Relaxed structures from a DFT study of As on Se's site in free-standing monolayer 1T-ZrSe2

They can include metastable forms and reference structures, such as a clean host or a free molecule. Learned potentials proposed many of the starting structures, and made any amorphous part.

A slab (AsSe71Zr36, net moment 1 μB), relaxed in HSE06:
108
Lattice="22.7534 0 0 -11.3767 19.705 0 0 0 19" pbc="T T F"
Se 18.962 4.378 7.782
Se -1.896 7.7 7.849
Se 20.829 0.917 7.856
Se 13.24 1.099 7.904
Se 17.031 1.075 7.851
Se 11.383 4.381 7.943
Se 15.179 4.369 7.895
Se 0.14 4.488 7.858
Se 3.931 4.467 7.947
Se 1.963 7.716 7.908
Se 5.752 7.695 7.927
Se 13.284 7.657 7.925
Se 17.079 7.658 7.894
Se 7.615 10.93 7.932
Se 15.17 10.942 7.942
Se -3.812 10.973 7.901
Se -0.009 10.977 7.878
Se 3.818 10.96 7.904
Se 1.877 14.243 7.874
Se 5.691 14.204 7.906
Se 9.484 14.161 7.93
Se -1.929 14.26 7.911
Se 7.572 17.43 7.911
Se 11.369 17.352 7.947
Se -0.041 17.53 7.912
Se 3.762 17.509 7.881
Se 9.426 1.106 7.956
Se 7.603 4.388 7.995
Se 9.502 7.662 7.964
Se 11.388 10.93 7.964
Se 13.274 14.211 7.996
Se -5.726 14.273 7.955
Se -3.853 17.55 7.978
Se 5.555 1.086 8.1
Se -7.643 17.636 8.101
Se 1.599 1.266 8.539
Zr -1.859 3.26 9.209
Zr 17.088 3.269 9.424
Zr -3.767 6.555 9.424
Zr -0.017 6.658 9.402
Zr -1.903 9.883 9.446
Zr 1.886 9.91 9.436
Zr 3.764 13.153 9.448
Zr 5.634 16.402 9.44
Zr 7.498 19.677 9.404
Zr 7.586 0.022 9.549
Zr 11.373 0.005 9.485
Zr 9.496 3.298 9.531
Zr 13.283 3.281 9.483
Zr 11.414 6.562 9.513
Zr 15.201 6.55 9.463
Zr 3.901 6.744 9.513
Zr -5.681 9.845 9.48
Zr 9.511 9.835 9.54
Zr 13.297 9.824 9.513
Zr 5.719 9.906 9.501
Zr -3.798 13.138 9.484
Zr 7.553 13.084 9.503
Zr 15.165 13.118 9.532
Zr -0.017 13.163 9.452
Zr 9.383 16.241 9.516
Zr -5.708 16.408 9.55
Zr -1.922 16.435 9.487
Zr 1.864 16.422 9.454
Zr 3.762 19.695 9.45
Zr 5.729 3.31 9.617
Zr 2.088 3.703 9.578
Zr 7.64 6.581 9.554
Zr 11.393 13.083 9.555
Zr 13.268 16.374 9.616
Zr 11.11 19.333 9.577
Zr -7.568 19.696 9.834
As 0.307 2.013 10.594
Se 19.08 2.198 10.912
Se -1.844 5.366 10.91
Se 15.221 2.185 11.008
Se 17.122 5.441 11.001
Se -3.761 8.716 11.005
Se 15.206 8.724 11.05
Se -0.007 8.8 11.004
Se -1.898 12.051 11.035
Se 1.879 12.069 11.019
Se -0.016 15.335 11.033
Se 3.76 15.327 11.021
Se 1.886 18.607 11.038
Se 5.648 18.595 11.008
Se 7.637 2.2 11.13
Se 11.416 2.183 11.059
Se 9.52 5.479 11.107
Se 13.321 5.459 11.051
Se 5.714 5.558 11.11
Se 1.888 5.69 11.143
Se 11.406 8.741 11.091
Se 3.784 8.845 11.073
Se 7.592 8.785 11.087
Se -5.662 12.01 11.058
Se 9.461 12.022 11.088
Se 13.288 12.005 11.107
Se 5.657 12.059 11.077
Se -7.568 15.276 11.13
Se -3.795 15.326 11.071
Se 7.506 15.289 11.076
Se 11.317 15.263 11.112
Se 9.29 18.511 11.143
Se -1.898 18.612 11.071
Se 3.847 2.33 11.194
Se -9.575 18.493 11.193
Se -5.658 18.592 11.218

A slab (AsSe71Zr36, charge +2, net moment 1 μB), relaxed in rev-vdW-DF2:
108
Lattice="22.6628 0 0 -11.3314 19.6266 0 0 0 19" pbc="T T F"
Se 20.732 0.964 7.818
Se 18.816 4.403 7.809
Se 0.092 4.461 7.825
Se 11.334 17.234 7.848
Se 13.193 1.121 7.924
Se 16.95 1.109 7.871
Se 3.961 4.466 7.855
Se -1.926 7.663 7.876
Se 1.947 7.68 7.885
Se 5.754 7.669 7.933
Se -3.815 10.911 7.927
Se -0.015 10.923 7.871
Se 3.815 10.911 7.901
Se 7.6 10.876 7.949
Se 5.677 14.136 7.897
Se 9.454 14.078 7.927
Se -1.923 14.19 7.895
Se 1.871 14.184 7.869
Se 3.751 17.449 7.867
Se 7.541 17.371 7.877
Se -3.822 17.472 7.93
Se -0.032 17.468 7.894
Se 5.572 1.095 8.012
Se 9.41 1.125 7.951
Se 7.607 4.389 7.99
Se 11.35 4.375 7.991
Se 15.113 4.374 7.967
Se 9.486 7.63 8.006
Se 13.237 7.623 8.008
Se 16.99 7.623 7.968
Se 11.355 10.866 8.004
Se 15.107 10.88 7.991
Se 13.224 14.116 7.986
Se -5.711 14.185 7.95
Se -7.603 17.526 8.01
Se 1.627 1.244 8.38
Zr 20.727 3.297 9.178
Zr -0.015 6.628 9.404
Zr 1.875 9.87 9.443
Zr 5.609 16.338 9.436
Zr 7.471 19.596 9.396
Zr 7.559 0.016 9.516
Zr 11.327 0 9.499
Zr 16.985 3.252 9.523
Zr 2.119 3.679 9.466
Zr -3.767 6.562 9.526
Zr 3.882 6.717 9.501
Zr -1.891 9.846 9.473
Zr 5.697 9.861 9.531
Zr 7.529 13.033 9.527
Zr -3.78 13.088 9.5
Zr -0.019 13.113 9.459
Zr 3.749 13.1 9.455
Zr 9.344 16.178 9.493
Zr -5.677 16.343 9.516
Zr -1.916 16.371 9.483
Zr 1.853 16.357 9.457
Zr 11.09 19.226 9.455
Zr 3.747 19.612 9.468
Zr 5.72 3.302 9.581
Zr 9.459 3.28 9.58
Zr 13.216 3.27 9.563
Zr 11.365 6.539 9.604
Zr 15.132 6.529 9.587
Zr 7.613 6.555 9.6
Zr -5.667 9.818 9.564
Zr 9.474 9.796 9.603
Zr 13.24 9.787 9.603
Zr 11.35 13.028 9.595
Zr 15.108 13.067 9.578
Zr 13.22 16.295 9.576
Zr -7.518 19.605 9.71
As 0.326 1.991 10.489
Se 19.027 2.179 10.953
Se -1.818 5.328 10.956
Se 0.005 8.753 11.04
Se 1.871 12.018 11.048
Se 3.749 15.27 11.045
Se 5.643 18.517 11.033
Se 15.153 2.142 11.096
Se 7.569 2.169 11.147
Se 11.352 2.151 11.133
Se 3.794 2.297 11.137
Se 17.057 5.416 11.114
Se 5.666 5.512 11.126
Se 1.887 5.616 11.112
Se -3.723 8.703 11.099
Se 3.763 8.791 11.101
Se -5.631 11.992 11.133
Se -1.883 12.01 11.068
Se 5.627 12.018 11.106
Se 7.489 15.245 11.095
Se 11.278 15.236 11.12
Se -7.539 15.26 11.145
Se -3.782 15.28 11.087
Se -0.012 15.273 11.055
Se -9.538 18.465 11.131
Se -1.903 18.533 11.087
Se 1.878 18.523 11.065
Se 9.3 18.456 11.104
Se 9.462 5.445 11.181
Se 13.252 5.425 11.17
Se 11.352 8.711 11.191
Se 15.147 8.709 11.17
Se 7.546 8.75 11.153
Se 9.416 11.989 11.151
Se 13.234 11.982 11.179
Se -5.653 18.528 11.181

A slab (AsSe71Zr36, charge +1), relaxed in rev-vdW-DF2:
108
Lattice="22.6628 0 0 -11.3314 19.6266 0 0 0 19" pbc="T T F"
Se 20.742 0.925 7.826
Se 16.956 1.085 7.838
Se 18.883 4.362 7.763
Se 0.127 4.471 7.825
Se -1.905 7.671 7.835
Se 9.387 1.11 7.944
Se 13.186 1.1 7.891
Se 3.936 4.442 7.902
Se 11.344 4.365 7.942
Se 15.119 4.364 7.895
Se 13.222 7.632 7.939
Se 16.999 7.622 7.894
Se 1.959 7.675 7.88
Se 5.735 7.665 7.927
Se -3.803 10.929 7.89
Se -0.009 10.926 7.852
Se 3.817 10.915 7.886
Se 7.594 10.881 7.93
Se 15.111 10.892 7.942
Se 5.676 14.136 7.888
Se 9.449 14.099 7.929
Se -5.711 14.213 7.945
Se -1.925 14.194 7.887
Se 1.868 14.187 7.858
Se 11.341 17.267 7.904
Se 3.754 17.443 7.854
Se 7.553 17.364 7.884
Se -0.035 17.468 7.888
Se 7.585 4.381 7.985
Se 9.465 7.63 7.97
Se 11.345 10.887 7.971
Se 13.218 14.139 7.987
Se -3.83 17.476 7.952
Se 5.54 1.076 8.07
Se -7.606 17.562 8.07
Se 1.629 1.24 8.485
Zr -1.884 3.268 9.223
Zr 17.011 3.251 9.438
Zr -3.753 6.54 9.437
Zr -0.006 6.621 9.384
Zr -1.901 9.833 9.448
Zr 1.863 9.876 9.424
Zr -0.022 13.119 9.444
Zr 3.753 13.098 9.443
Zr 5.598 16.346 9.427
Zr 1.848 16.357 9.445
Zr 7.483 19.592 9.387
Zr 7.557 0.028 9.547
Zr 11.335 0.003 9.488
Zr 15.085 0.001 9.451
Zr 9.441 3.276 9.546
Zr 13.209 3.275 9.5
Zr 2.078 3.679 9.541
Zr 11.374 6.538 9.54
Zr 15.155 6.515 9.49
Zr 3.884 6.714 9.513
Zr 13.245 9.779 9.54
Zr 16.988 9.821 9.5
Zr 5.694 9.857 9.515
Zr 7.53 13.038 9.516
Zr -3.778 13.08 9.487
Zr 15.104 13.084 9.548
Zr 9.347 16.177 9.516
Zr -5.688 16.339 9.547
Zr -1.93 16.379 9.481
Zr 11.073 19.258 9.541
Zr 5.686 3.3 9.613
Zr 7.621 6.545 9.58
Zr 9.469 9.798 9.569
Zr 11.362 13.025 9.582
Zr 13.205 16.323 9.616
Zr -7.52 19.607 9.824
As 0.306 2.005 10.579
Se 19.005 2.189 10.941
Se -1.836 5.345 10.94
Se 15.17 2.164 11.038
Se 17.051 5.421 11.035
Se -3.731 8.678 11.036
Se -0.001 8.764 11.017
Se -1.889 12.006 11.048
Se 1.869 12.016 11.032
Se -0.005 15.267 11.044
Se 3.748 15.27 11.033
Se 1.877 18.53 11.049
Se 5.63 18.517 11.02
Se 11.372 2.168 11.095
Se 13.262 5.43 11.097
Se 5.673 5.527 11.135
Se 9.473 5.451 11.144
Se 1.863 5.654 11.143
Se 11.366 8.702 11.136
Se 15.148 8.697 11.097
Se 3.766 8.801 11.092
Se 7.555 8.754 11.128
Se -5.634 11.965 11.095
Se 5.623 12.018 11.093
Se 9.416 11.977 11.13
Se 13.236 11.967 11.146
Se 7.48 15.235 11.095
Se 11.271 15.221 11.138
Se -3.771 15.27 11.09
Se -1.89 18.529 11.09
Se 9.256 18.458 11.145
Se 7.604 2.179 11.154
Se 3.828 2.318 11.206
Se -7.527 15.223 11.156
Se -9.536 18.424 11.206
Se -5.629 18.515 11.237

A slab (AsSe71Zr36, net moment 1 μB), relaxed in rev-vdW-DF2:
108
Lattice="22.6628 0 0 -11.3314 19.6266 0 0 0 19" pbc="T T F"
Se 9.436 7.628 7.848
Se 13.227 7.628 7.848
Se 11.331 10.91 7.845
Se 1.892 1.09 7.95
Se 5.656 1.081 7.904
Se 9.438 1.079 7.881
Se 13.226 1.079 7.883
Se 17.008 1.081 7.908
Se 3.745 4.345 7.913
Se 18.918 4.343 7.916
Se 7.542 4.352 7.873
Se 11.332 4.35 7.86
Se 15.121 4.351 7.874
Se -1.874 7.629 7.912
Se 1.874 7.629 7.912
Se 5.65 7.628 7.875
Se 17.013 7.627 7.875
Se -3.763 10.904 7.885
Se 0 10.9 7.903
Se 3.764 10.905 7.887
Se 7.544 10.909 7.861
Se 15.119 10.908 7.859
Se -5.657 14.184 7.881
Se -1.885 14.175 7.891
Se 1.887 14.175 7.893
Se 5.657 14.185 7.884
Se 9.439 14.19 7.87
Se 13.223 14.189 7.869
Se -3.778 17.447 7.895
Se 0.001 17.443 7.89
Se 3.779 17.447 7.899
Se -7.55 17.46 7.903
Se 7.55 17.46 7.906
Se 11.331 17.482 7.908
Se 20.77 1.09 7.953
Se -0.001 4.366 7.957
Zr 9.433 3.27 9.448
Zr 13.23 3.27 9.449
Zr 7.546 6.537 9.439
Zr 11.332 6.539 9.424
Zr 15.117 6.537 9.439
Zr -5.66 9.805 9.449
Zr 9.44 9.814 9.422
Zr 13.223 9.814 9.422
Zr -7.558 13.094 9.445
Zr 7.558 13.094 9.448
Zr 11.331 13.092 9.434
Zr 3.763 0.007 9.513
Zr 7.547 0.005 9.483
Zr 11.331 0.004 9.469
Zr 15.115 0.006 9.486
Zr 18.9 0.008 9.517
Zr 5.632 3.271 9.467
Zr 17.031 3.271 9.47
Zr -3.761 6.513 9.473
Zr 0 6.527 9.524
Zr 3.761 6.513 9.472
Zr -1.89 9.805 9.491
Zr 1.89 9.805 9.492
Zr 5.659 9.805 9.451
Zr -3.78 13.082 9.471
Zr 0 13.082 9.478
Zr 3.781 13.083 9.473
Zr -9.46 16.383 9.463
Zr -5.674 16.359 9.483
Zr -1.891 16.357 9.474
Zr 1.892 16.357 9.476
Zr 5.674 16.359 9.487
Zr 9.46 16.384 9.465
Zr 0.001 0.063 9.592
Zr -1.834 3.239 9.602
Zr 1.834 3.239 9.597
Se 7.566 2.19 11.047
Se 11.331 2.189 11.036
Se 5.677 5.457 11.048
Se 9.448 5.459 11.02
Se 13.215 5.46 11.021
Se 16.986 5.457 11.05
Se 7.564 8.723 11.021
Se 11.332 8.723 11.005
Se 15.099 8.723 11.02
Se -5.675 11.991 11.036
Se 5.675 11.99 11.038
Se 9.448 11.987 11.018
Se 13.215 11.987 11.017
Se -7.557 15.25 11.045
Se 7.558 15.25 11.048
Se 11.332 15.253 11.043
Se 3.818 2.172 11.107
Se 15.096 2.19 11.05
Se 18.844 2.172 11.112
Se -1.904 5.491 11.114
Se 1.903 5.489 11.112
Se -3.793 8.729 11.052
Se 0 8.743 11.084
Se 3.792 8.728 11.053
Se -1.893 12.001 11.061
Se 1.892 12 11.062
Se -3.775 15.26 11.057
Se -0.001 15.266 11.057
Se 3.775 15.26 11.06
Se -9.416 18.504 11.104
Se -5.649 18.526 11.074
Se -1.883 18.537 11.056
Se 1.882 18.537 11.058
Se 5.649 18.526 11.078
Se 9.417 18.504 11.107
As 0.002 2.176 11.155

A slab (AsSe71Zr36, charge -1), relaxed in rev-vdW-DF2:
108
Lattice="22.6628 0 0 -11.3314 19.6266 0 0 0 19" pbc="T T F"
Se 9.437 7.63 7.849
Se 13.225 7.63 7.849
Se 11.331 10.91 7.848
Se 5.657 1.077 7.906
Se 9.439 1.076 7.889
Se 13.223 1.076 7.889
Se 17.005 1.076 7.907
Se 3.744 4.343 7.906
Se 18.918 4.343 7.905
Se 7.546 4.352 7.871
Se 11.331 4.351 7.863
Se 15.117 4.351 7.871
Se -1.872 7.633 7.908
Se 1.872 7.634 7.908
Se 5.652 7.631 7.871
Se 17.01 7.631 7.871
Se -3.763 10.908 7.89
Se 0 10.904 7.908
Se 3.763 10.908 7.89
Se 7.544 10.909 7.863
Se 15.118 10.909 7.863
Se -5.655 14.185 7.89
Se -1.886 14.176 7.903
Se 1.886 14.177 7.903
Se 5.654 14.185 7.889
Se 9.438 14.186 7.869
Se 13.225 14.187 7.87
Se -3.777 17.446 7.907
Se 0 17.443 7.903
Se 3.776 17.446 7.907
Se -7.545 17.46 7.906
Se 7.545 17.46 7.906
Se 11.331 17.483 7.903
Se 1.89 1.09 7.951
Se 20.771 1.09 7.95
Se 0.001 4.365 7.952
Zr 7.547 6.537 9.435
Zr 11.332 6.539 9.425
Zr 15.117 6.539 9.434
Zr 9.439 9.816 9.425
Zr 13.223 9.816 9.425
Zr 7.559 13.097 9.449
Zr 11.331 13.095 9.433
Zr 3.761 0.009 9.515
Zr 7.547 0.006 9.492
Zr 11.332 0.005 9.481
Zr 15.117 0.007 9.492
Zr 18.903 0.011 9.516
Zr 5.627 3.272 9.458
Zr 9.43 3.27 9.45
Zr 13.229 3.269 9.451
Zr 17.031 3.274 9.457
Zr -3.759 6.51 9.459
Zr 0.001 6.525 9.517
Zr 3.762 6.512 9.459
Zr -5.659 9.805 9.451
Zr -1.891 9.803 9.493
Zr 1.89 9.804 9.492
Zr 5.659 9.807 9.451
Zr -7.559 13.096 9.451
Zr -3.781 13.082 9.482
Zr 0 13.081 9.487
Zr 3.781 13.083 9.481
Zr -5.676 16.359 9.492
Zr -1.892 16.357 9.487
Zr 1.892 16.358 9.486
Zr 5.676 16.36 9.491
Zr 9.462 16.39 9.456
Zr 13.199 16.387 9.457
Zr 0.002 0.072 9.597
Zr -1.83 3.238 9.598
Zr 1.829 3.239 9.599
Se 7.564 2.194 11.047
Se 11.331 2.193 11.04
Se 15.099 2.195 11.047
Se 5.674 5.457 11.04
Se 9.445 5.461 11.02
Se 13.216 5.462 11.019
Se 16.987 5.457 11.04
Se -3.794 8.725 11.047
Se 3.794 8.725 11.048
Se 7.564 8.721 11.02
Se 11.331 8.723 11.006
Se 15.098 8.721 11.019
Se -5.677 11.988 11.04
Se 5.677 11.988 11.039
Se 9.449 11.988 11.018
Se 13.213 11.987 11.019
Se -7.561 15.25 11.047
Se 7.561 15.25 11.046
Se 11.331 15.255 11.038
Se 3.822 2.175 11.103
Se 18.842 2.175 11.102
Se -1.906 5.493 11.103
Se 1.906 5.493 11.104
Se 0 8.741 11.081
Se -1.893 11.998 11.067
Se 1.892 11.998 11.067
Se -3.776 15.26 11.067
Se 0 15.266 11.067
Se 3.776 15.26 11.066
Se -9.416 18.502 11.102
Se -5.651 18.527 11.079
Se -1.884 18.538 11.067
Se 1.883 18.538 11.066
Se 5.65 18.528 11.079
Se 9.416 18.5 11.102
As -0.002 2.181 11.152
